Relaxed point defects in Ca3IrC3N3 (P63/m)

Each is one defect in a periodic cell, named by the atoms that it adds and removes. Nearby atoms may have rearranged, and its site needn't be the most stable one. Unless it was free, the lattice is the bulk crystal's, which may come from another functional.

N in place of one Ca atom (C18Ca17Ir6N19, charge +3, atomic moments summing to 1.1 μB), loosely relaxed in r2SCAN:
60
Lattice="8.5629 0 -5.0673 -4.2815 7.4157 -5.0673 4.2815 7.4157 5.0673" pbc="T T T"
N -1.646 7.458 -6.481
N 3.23 5.442 -6.372
N 2.921 9.254 -6.435
Ca 5.232 9.96 -6.416
C 3.539 4.243 -6.346
Ca 6.091 5.136 -6.343
Ca 1.331 6.858 -6.337
C 1.765 9.583 -6.305
N 6.886 7.411 -6.202
N 7.57 12.886 -6.186
Ca 6.793 2.154 -3.869
Ca 3.273 4.861 -3.881
N 5.275 9.306 -3.905
C 4.966 10.503 -3.872
N 9.379 1.903 -3.806
C 9.222 3.114 -3.799
Ir 0.073 4.82 -3.831
Ir 8.574 4.911 -3.774
C -1.816 5.028 -3.816
C 6.712 5.071 -3.795
N 5.528 5.433 -3.798
C 1.137 6.388 -3.82
N 2.008 7.246 -3.806
Ca 2.529 9.523 -3.797
N -0.098 10.098 -3.796
Ir 4.233 12.233 -3.798
C 5.283 13.787 -3.799
Ca 6.972 7.702 -3.724
Ca 7.473 12.216 -3.743
Ir -0.052 9.996 -1.882
N 3.174 5.421 -1.408
C -1.061 8.393 -1.436
Ca 6.166 5.187 -1.261
Ca 1.209 6.828 -1.291
Ca 9.922 6.968 -1.269
N 6.504 7.501 -1.276
C 7.337 8.417 -1.276
N 11.539 9.322 -1.265
C 1.732 9.623 -1.296
C 10.338 9.622 -1.263
Ir 8.482 9.901 -1.272
Ca 5.261 10.083 -1.284
C -0.718 11.726 -1.336
Ca 1.896 12.626 -1.263
Ca 0.981 2.483 -1.173
C 3.549 4.291 -1.207
N 2.918 9.414 -1.166
C 3.292 0.994 -1.115
Ir 4.28 2.594 -0.641
N 1.923 7.347 1.206
Ca 7.084 7.78 1.18
N 1.251 12.474 1.22
Ca 3.265 4.983 1.258
C 6.667 5.186 1.277
N 5.529 5.656 1.292
C 1.107 6.417 1.262
N 10.313 7.351 1.302
Ca 2.508 9.604 1.346
C 5.024 10.484 1.323
N 5.309 9.293 1.386

N in place of one Ca atom (C18Ca17Ir6N19, charge -1), loosely relaxed in r2SCAN:
60
Lattice="8.5629 0 -5.0673 -4.2815 7.4157 -5.0673 4.2815 7.4157 5.0673" pbc="T T T"
Ca 6.075 5.208 -6.383
N 3.235 5.401 -6.391
N 2.997 9.144 -6.443
Ca 5.249 9.916 -6.403
C 3.558 4.212 -6.329
Ca 1.372 6.885 -6.295
C 1.843 9.531 -6.307
N 6.582 7.517 -6.229
N 7.534 12.788 -6.163
N 5.519 9.478 -3.855
N 9.339 1.9 -3.822
Ca 6.751 2.165 -3.819
C 9.191 3.112 -3.809
Ir 0.034 4.844 -3.802
Ca 3.251 4.805 -3.836
Ir 8.554 4.912 -3.814
C -1.843 5.054 -3.815
C 6.696 5.149 -3.813
N 5.502 5.476 -3.82
C 1.143 6.372 -3.808
N 2.043 7.216 -3.818
Ca 7.18 7.828 -3.81
Ca 2.328 9.624 -3.812
N 0.263 10.285 -3.821
C 4.972 10.586 -3.841
Ca 7.458 12.043 -3.776
Ir 4.179 12.3 -3.787
C 5.317 13.789 -3.787
Ir -0.02 9.886 -1.642
C -1.164 8.356 -1.464
N 3.275 5.417 -1.388
N 2.318 0.116 -1.329
Ca 6.062 5.239 -1.272
Ca 1.38 6.878 -1.313
Ca 9.996 6.905 -1.264
N 6.482 7.545 -1.324
C 7.358 8.409 -1.268
N 11.564 9.202 -1.279
C 1.823 9.539 -1.314
C 10.387 9.569 -1.251
Ca 5.231 10.035 -1.253
C -0.745 11.608 -1.303
Ca 0.978 2.523 -1.222
C 3.55 4.229 -1.249
Ir 8.531 9.877 -1.231
Ca 1.772 12.658 -1.227
C 3.134 0.971 -1.085
N 2.991 9.216 -1.136
Ir 4.285 2.499 -0.963
N 1.207 12.496 1.246
Ca 3.355 4.685 1.262
C 6.613 5.305 1.28
N 5.489 5.803 1.277
C 1.125 6.41 1.26
N 10.39 7.318 1.29
N 1.828 7.423 1.252
Ca 7.141 7.882 1.283
N 5.328 9.333 1.319
Ca 2.453 9.674 1.297
C 5.005 10.528 1.304

N in place of one Ca atom (C18Ca17Ir6N19, charge -3), loosely relaxed in r2SCAN:
60
Lattice="8.5629 0 -5.0673 -4.2815 7.4157 -5.0673 4.2815 7.4157 5.0673" pbc="T T T"
Ca 6.085 5.224 -6.372
N 2.997 9.12 -6.388
C 1.822 9.529 -6.385
Ca 5.22 9.875 -6.403
C 3.548 4.232 -6.27
N 3.207 5.417 -6.313
Ca 1.304 6.884 -6.299
C 7.303 8.345 -6.313
N 6.424 7.493 -6.232
N 9.435 1.912 -3.876
Ca 2.683 9.386 -3.918
Ir 4.284 12.338 -3.867
Ca 6.759 2.168 -3.816
C 9.233 3.118 -3.848
Ir -0.016 4.773 -3.813
Ca 3.24 4.777 -3.787
Ir 8.536 4.894 -3.804
C -1.88 5.125 -3.819
C 6.689 5.189 -3.831
N 5.497 5.537 -3.831
C 1.073 6.298 -3.785
N 1.937 7.186 -3.799
Ca 7.095 7.872 -3.822
N 5.244 9.377 -3.775
C 4.95 10.583 -3.815
C 5.46 13.807 -3.849
N 6.32 14.684 -3.841
Ca 7.51 12.008 -3.693
N 1.209 10.517 -2.584
C 1.708 9.826 -1.568
N 2.355 0.071 -1.391
Ir 4.273 2.517 -1.37
N -0.897 12.969 -1.377
C 3.143 0.992 -1.277
Ca 0.969 2.501 -1.293
C 3.55 4.261 -1.3
Ca 6.048 5.227 -1.331
N 3.248 5.456 -1.291
Ca 10.048 6.927 -1.336
Ca 1.478 7.056 -1.265
N 6.466 7.552 -1.337
C 7.342 8.424 -1.292
N 2.831 9.202 -1.327
N 11.544 9.227 -1.3
C 10.373 9.597 -1.286
Ca 5.068 9.883 -1.257
Ca 1.696 12.632 -1.298
Ir 8.508 9.89 -1.233
C -0.847 11.768 -1.097
Ir -0.313 9.964 -1.038
N 5.538 5.661 1.125
Ca 2.238 9.687 1.086
C 6.711 5.294 1.173
C 1.13 6.379 1.239
Ca 7.114 7.895 1.232
N 5.205 9.227 1.245
Ca 3.595 4.209 1.341
N 1.813 7.402 1.254
C 4.869 10.419 1.251
N 1.191 12.711 1.286

N in place of one Ca atom (C18Ca17Ir6N19, charge +2, atomic moments summing to 0.4 μB), loosely relaxed in r2SCAN:
60
Lattice="8.5629 0 -5.0673 -4.2815 7.4157 -5.0673 4.2815 7.4157 5.0673" pbc="T T T"
N -1.703 7.517 -6.476
N 3.225 5.464 -6.384
N 2.98 9.145 -6.426
Ca 5.26 9.904 -6.405
C 3.551 4.273 -6.342
Ca 6.091 5.193 -6.346
Ca 1.323 6.863 -6.338
C 1.842 9.543 -6.279
N 6.904 7.447 -6.207
N 7.551 12.893 -6.15
Ca 3.271 4.86 -3.864
N 5.383 9.34 -3.89
C 4.954 10.499 -3.862
N 9.398 1.856 -3.81
Ca 6.773 2.14 -3.844
C 9.214 3.062 -3.798
Ir 0.033 4.806 -3.832
Ir 8.555 4.853 -3.788
C -1.853 5.055 -3.822
C 6.7 5.098 -3.8
N 5.529 5.504 -3.815
C 1.111 6.36 -3.819
C 9.632 6.391 -3.796
N 1.975 7.223 -3.808
Ca 2.438 9.543 -3.797
N 0.028 10.139 -3.804
Ca 7.442 12.148 -3.756
Ir 4.185 12.224 -3.797
C 5.239 13.773 -3.797
Ca 7.086 7.734 -3.738
Ir 0.013 10.019 -1.788
N 3.181 5.437 -1.423
C -1.016 8.42 -1.424
Ca 6.123 5.229 -1.265
Ca 1.264 6.866 -1.282
Ca 9.946 6.972 -1.262
N 6.564 7.518 -1.288
C 7.386 8.443 -1.273
N 11.546 9.258 -1.271
C 1.816 9.574 -1.316
C 10.367 9.629 -1.254
Ir 8.514 9.935 -1.262
Ca 5.247 10.038 -1.29
C -0.737 11.733 -1.34
Ca 1.81 12.7 -1.26
Ca 0.977 2.466 -1.186
C 3.527 4.295 -1.197
N 2.972 9.231 -1.166
C 3.282 1.031 -1.126
Ir 4.33 2.606 -0.754
N 1.763 7.413 1.229
Ca 7.123 7.787 1.188
N 1.215 12.552 1.243
Ca 3.259 4.8 1.258
C 6.62 5.212 1.282
N 5.489 5.699 1.286
N 10.235 7.364 1.295
Ca 2.445 9.64 1.321
C 5.008 10.477 1.31
N 5.337 9.297 1.361

N in place of one Ca atom (C18Ca17Ir6N19, charge +4, atomic moments summing to 0.4 μB), loosely relaxed in r2SCAN:
60
Lattice="8.5629 0 -5.0673 -4.2815 7.4157 -5.0673 4.2815 7.4157 5.0673" pbc="T T T"
N -1.685 7.474 -6.5
N 3.229 5.435 -6.366
N 2.926 9.302 -6.441
Ca 5.239 10.037 -6.409
C 3.539 4.233 -6.347
Ca 6.082 5.114 -6.346
Ca 1.332 6.846 -6.342
C 1.772 9.619 -6.317
N 6.848 7.413 -6.19
N 7.536 12.811 -6.222
Ca 6.837 2.142 -3.899
Ca 3.267 4.892 -3.912
N 5.271 9.327 -3.908
C 4.997 10.532 -3.867
N 9.409 1.926 -3.807
C 9.247 3.137 -3.804
Ir 0.077 4.851 -3.819
Ir 8.582 4.921 -3.781
C -1.814 5.029 -3.817
C 6.708 5.049 -3.789
N 5.521 5.401 -3.778
C 1.147 6.409 -3.818
N 2.023 7.262 -3.792
Ca 2.608 9.524 -3.79
N -0.066 9.948 -3.791
Ir 4.245 12.258 -3.812
C 5.295 13.817 -3.796
Ca 6.906 7.675 -3.705
Ca 7.48 12.276 -3.715
Ir -0.052 9.958 -1.954
N 3.116 5.322 -1.379
C -1.118 8.407 -1.394
C 3.553 4.21 -1.256
Ca 6.199 5.172 -1.257
Ca 1.163 6.795 -1.292
Ca 9.9 6.968 -1.264
N 6.491 7.49 -1.276
C 7.325 8.407 -1.284
N 11.537 9.324 -1.263
C 10.332 9.616 -1.261
C 1.738 9.661 -1.28
Ir 8.478 9.888 -1.277
Ca 5.297 10.143 -1.276
C -0.707 11.657 -1.288
Ca 1.939 12.606 -1.265
Ca 0.951 2.518 -1.188
N 2.925 9.506 -1.152
C 3.241 1.016 -1.149
Ir 4.285 2.558 -0.555
N 1.954 7.351 1.191
Ca 7.029 7.752 1.155
N 1.253 12.448 1.2
Ca 3.255 5.041 1.257
C 6.677 5.164 1.275
N 5.525 5.605 1.29
C 1.109 6.446 1.26
N 10.35 7.359 1.313
C 5.026 10.513 1.321
N 5.305 9.321 1.382
Ca 2.53 9.61 1.37

N in place of one Ir atom (C18Ca18Ir5N19, charge +2), loosely relaxed in r2SCAN:
60
Lattice="8.5629 0 -5.0673 -4.2815 7.4157 -5.0673 4.2815 7.4157 5.0673" pbc="T T T"
Ca 6.036 5.263 -6.487
N 3.021 9.613 -6.384
C 3.603 4.355 -6.286
N 3.376 5.572 -6.306
Ca 1.525 7.056 -6.323
N 6.589 7.535 -6.273
C 7.463 8.41 -6.297
N 7.346 12.76 -6.313
Ca 5.326 9.946 -6.157
N 7.819 4.342 -4.867
C 6.989 4.926 -4.18
C -1.818 5.196 -3.861
Ca 6.778 2.185 -3.836
Ca 3.482 4.923 -3.807
Ir 0.048 4.972 -3.8
C 1.239 6.419 -3.844
N 2.081 7.334 -3.847
Ca -1.33 7.84 -3.799
Ca 2.473 9.676 -3.818
Ca 7.53 12.22 -3.759
N 9.315 1.859 -3.705
Ca 7.086 7.905 -3.726
N 5.308 9.444 -3.728
C 4.967 10.636 -3.729
Ir 4.265 12.377 -3.742
C 5.42 13.854 -3.728
N 6.297 14.727 -3.748
N 6.052 5.529 -3.612
Ca 1.532 7.041 -1.398
N 11.524 9.145 -1.373
C 6.073 2.356 -1.3
Ir 4.203 2.528 -1.269
Ca 0.791 2.822 -1.251
C 3.521 4.279 -1.301
N 3.286 5.493 -1.283
C 1.891 9.63 -1.27
C 10.378 9.61 -1.292
Ir 0.026 9.905 -1.301
Ca 1.717 12.714 -1.269
N 2.111 0.218 -1.178
C 2.981 1.085 -1.227
Ca 5.976 5.269 -1.168
N 6.737 7.482 -1.226
C 7.465 8.477 -1.206
N 3.054 9.224 -1.214
Ir 8.551 10.011 -1.224
Ca 5.27 10.138 -1.221
C -0.767 11.615 -1.23
Ca 10.013 7.047 -1.111
N 1.254 12.875 1.206
Ca 3.368 4.515 1.284
C 6.687 5.246 1.314
N 5.492 5.562 1.305
C 1.551 6.304 1.273
N 1.129 7.414 1.31
Ca 7.039 7.923 1.325
N 5.18 9.396 1.281
Ca 2.347 9.737 1.256
C 4.931 10.597 1.277
C 1.482 2.795 1.378

N in place of one Ir atom (C18Ca18Ir5N19, charge +1, atomic moments summing to 0.4 μB), loosely relaxed in r2SCAN:
60
Lattice="8.5629 0 -5.0673 -4.2815 7.4157 -5.0673 4.2815 7.4157 5.0673" pbc="T T T"
Ca 6.036 5.28 -6.485
N 3.029 9.57 -6.377
C 3.603 4.374 -6.281
N 3.368 5.592 -6.308
Ca 1.47 7.022 -6.318
N 6.592 7.545 -6.28
C 7.459 8.429 -6.308
N 7.495 12.833 -6.262
Ca 5.332 9.973 -6.196
N 7.752 4.301 -4.875
C 6.956 4.919 -4.182
Ca 6.798 2.145 -3.838
Ir 0.041 4.961 -3.777
Ca 3.489 4.958 -3.799
C -1.823 5.213 -3.842
N -3.025 5.512 -3.844
C 1.231 6.409 -3.802
N 2.079 7.315 -3.825
Ca -1.368 7.853 -3.787
Ca 2.466 9.659 -3.815
Ca 7.535 12.25 -3.763
C 5.406 13.842 -3.762
N 6.282 14.711 -3.769
N 9.31 1.886 -3.697
Ca 7.138 7.921 -3.737
N 5.318 9.433 -3.734
C 4.966 10.62 -3.738
Ir 4.258 12.358 -3.749
N 6.043 5.562 -3.618
N 11.499 9.128 -1.378
C 6.084 2.325 -1.302
Ir 4.214 2.518 -1.283
C 3.59 4.295 -1.318
N 3.376 5.511 -1.321
Ca 1.555 7.014 -1.282
C 1.888 9.637 -1.28
C 10.356 9.592 -1.283
Ir 0.028 9.922 -1.302
Ca 1.727 12.714 -1.262
N 2.114 0.218 -1.18
C 2.981 1.09 -1.226
Ca 0.779 2.821 -1.223
Ca 6.031 5.249 -1.177
Ca 9.996 6.973 -1.214
N 6.76 7.477 -1.224
C 7.469 8.485 -1.2
N 3.05 9.224 -1.215
Ir 8.538 10.029 -1.219
Ca 5.256 10.149 -1.22
C -0.7 11.662 -1.214
Ca 3.296 4.569 1.281
C 6.677 5.243 1.311
N 5.488 5.572 1.299
C 1.474 6.245 1.283
N 1.124 7.412 1.291
Ca 7.044 7.919 1.327
N 5.174 9.384 1.275
Ca 2.312 9.665 1.25
C 4.917 10.583 1.286
C 1.463 2.846 1.355

N in place of one C atom (C17Ca18Ir6N19, charge +1), loosely relaxed in r2SCAN:
60
Lattice="8.5629 0 -5.0673 -4.2815 7.4157 -5.0673 4.2815 7.4157 5.0673" pbc="T T T"
N 3.085 9.297 -6.366
C 1.894 9.619 -6.355
C 3.579 4.198 -6.335
Ca 6.018 5.257 -6.328
N 3.245 5.386 -6.333
Ca 1.486 6.953 -6.335
N 6.526 7.552 -6.311
C 7.412 8.411 -6.33
Ca 5.305 10.063 -6.301
Ca 6.772 2.138 -3.802
C 9.292 3.284 -3.804
Ca 3.229 4.719 -3.802
Ir -0.022 4.941 -3.781
Ir 8.46 4.984 -3.796
C -1.88 5.232 -3.785
N 6.634 5.288 -3.799
N -3.067 5.571 -3.789
N 5.453 5.602 -3.799
C 1.147 6.411 -3.805
N 2.017 7.287 -3.814
Ca -1.435 7.873 -3.802
Ca 7.082 7.937 -3.802
N 5.297 9.43 -3.797
Ca 2.493 9.601 -3.807
C 4.96 10.619 -3.792
Ca 7.558 12.187 -3.799
Ir 4.259 12.364 -3.812
C 5.439 13.821 -3.79
N 6.334 14.673 -3.79
N 2.248 0.146 -1.263
C 3.141 0.998 -1.278
Ir 4.312 2.471 -1.279
Ca 1.019 2.615 -1.305
C 3.574 4.202 -1.269
Ca 6.023 5.241 -1.271
Ca 1.5 6.969 -1.296
N 6.558 7.534 -1.302
C 7.427 8.408 -1.274
N 3.064 9.247 -1.256
C 1.883 9.601 -1.261
C 10.457 9.606 -1.255
Ir 0.022 9.877 -1.267
Ir 8.596 9.879 -1.254
Ca 5.283 10.05 -1.268
C -0.699 11.615 -1.265
Ca 1.783 12.659 -1.262
N -1.055 12.796 -1.283
N 3.232 5.388 -1.248
Ca 10.057 6.965 -1.23
N 11.644 9.259 -1.24
N 1.14 2.133 1.264
Ca 3.296 4.689 1.27
C 6.677 5.217 1.26
N 5.485 5.539 1.258
C 1.174 6.37 1.271
N 2.017 7.251 1.275
Ca 7.087 7.869 1.26
N 5.319 9.431 1.256
Ca 2.488 9.613 1.274
C 4.969 10.616 1.26

N in place of one C atom (C17Ca18Ir6N19, charge -1), loosely relaxed in r2SCAN:
60
Lattice="8.5629 0 -5.0673 -4.2815 7.4157 -5.0673 4.2815 7.4157 5.0673" pbc="T T T"
N 3.248 5.435 -6.354
C 3.574 4.243 -6.346
Ca 1.462 6.973 -6.34
N 6.632 7.481 -6.333
C 7.441 8.413 -6.316
N 3.047 9.366 -6.323
C 1.844 9.641 -6.327
Ca 5.312 10.079 -6.339
Ca 6.096 5.169 -6.216
N 9.559 1.938 -3.786
Ca 6.811 2.309 -3.806
C 9.223 3.133 -3.797
N 6.581 4.694 -3.807
Ca 3.391 4.843 -3.802
Ir 0.002 4.923 -3.784
Ir 8.607 4.902 -3.796
C -1.864 5.203 -3.767
N -3.047 5.545 -3.788
N 5.596 5.623 -3.807
C 1.17 6.397 -3.802
N 2.038 7.277 -3.815
Ca 6.901 7.631 -3.8
Ca -1.481 7.861 -3.793
N 5.248 9.378 -3.813
Ca 2.482 9.602 -3.803
C 4.968 10.581 -3.807
Ca 7.565 12.18 -3.804
Ir 4.29 12.34 -3.828
C 5.429 13.846 -3.803
Ca 6.102 5.162 -1.391
N 2.247 0.105 -1.275
C 3.103 0.996 -1.268
Ir 4.259 2.479 -1.257
Ca 1.012 2.669 -1.266
C 3.58 4.237 -1.252
N 3.252 5.429 -1.268
Ca 1.445 6.952 -1.254
Ca 10.017 6.983 -1.277
N 6.587 7.472 -1.264
C 7.406 8.396 -1.298
N 3.058 9.272 -1.267
N 11.601 9.365 -1.284
C 1.869 9.607 -1.275
C 10.397 9.639 -1.28
Ir 0.013 9.917 -1.299
Ir 8.533 9.902 -1.277
Ca 5.289 10.08 -1.274
C -0.691 11.665 -1.281
Ca 1.831 12.621 -1.267
N -1.025 12.855 -1.254
C 6.709 5.221 1.235
Ca 7.084 7.866 1.248
Ca 3.257 4.894 1.262
N 5.528 5.568 1.253
C 1.083 6.444 1.271
N 2.027 7.263 1.27
N 10.537 7.342 1.266
N 5.272 9.387 1.257
Ca 2.473 9.573 1.261
C 4.966 10.583 1.264

N in place of one C atom (C17Ca18Ir6N19, charge -2, atomic moments summing to 0.6 μB), loosely relaxed in r2SCAN:
60
Lattice="8.5629 0 -5.0673 -4.2815 7.4157 -5.0673 4.2815 7.4157 5.0673" pbc="T T T"
N 3.208 5.441 -6.362
N 6.649 7.498 -6.354
Ca 5.303 10.07 -6.37
N 7.316 1.971 -6.35
C 3.58 4.263 -6.347
Ca 1.435 6.974 -6.335
C 7.45 8.434 -6.325
N 3.041 9.341 -6.311
C 1.841 9.629 -6.315
Ca 6.202 5.144 -6.109
N 9.537 1.915 -3.786
Ca 6.807 2.316 -3.802
C 9.211 3.123 -3.788
N 6.519 4.616 -3.805
Ir 0.004 4.939 -3.789
Ca 3.443 4.868 -3.801
Ir 8.646 4.902 -3.801
C -1.863 5.215 -3.755
N -3.042 5.562 -3.794
N 5.605 5.671 -3.806
C 1.179 6.406 -3.789
C 9.636 6.468 -3.789
N 2.052 7.283 -3.799
Ca 6.931 7.621 -3.794
Ca -1.511 7.872 -3.796
N 5.263 9.382 -3.818
Ca 2.486 9.605 -3.799
C 4.972 10.581 -3.821
Ca 7.566 12.209 -3.799
Ir 4.284 12.341 -3.812
C 5.416 13.851 -3.812
Ca 6.206 5.143 -1.493
N 2.26 0.102 -1.286
C 3.102 1.008 -1.267
N 3.232 5.428 -1.258
Ca 10.01 6.985 -1.303
C 7.387 8.421 -1.286
N 3.068 9.3 -1.267
C 1.877 9.633 -1.273
C 10.391 9.651 -1.281
Ir 0.023 9.943 -1.286
Ir 8.527 9.917 -1.3
Ca 5.298 10.117 -1.273
C -0.677 11.696 -1.275
Ca 1.855 12.621 -1.268
Ir 4.256 2.482 -1.23
Ca 1.016 2.691 -1.222
C 3.599 4.25 -1.243
Ca 1.437 6.965 -1.222
N 6.565 7.5 -1.231
N -0.997 12.889 -1.242
C 6.702 5.226 1.222
Ca 3.241 4.941 1.267
N 5.531 5.593 1.267
N 2.015 7.308 1.27
N 10.529 7.343 1.265
Ca 7.076 7.873 1.252
N 5.271 9.404 1.274
Ca 2.477 9.579 1.266
C 4.968 10.601 1.279
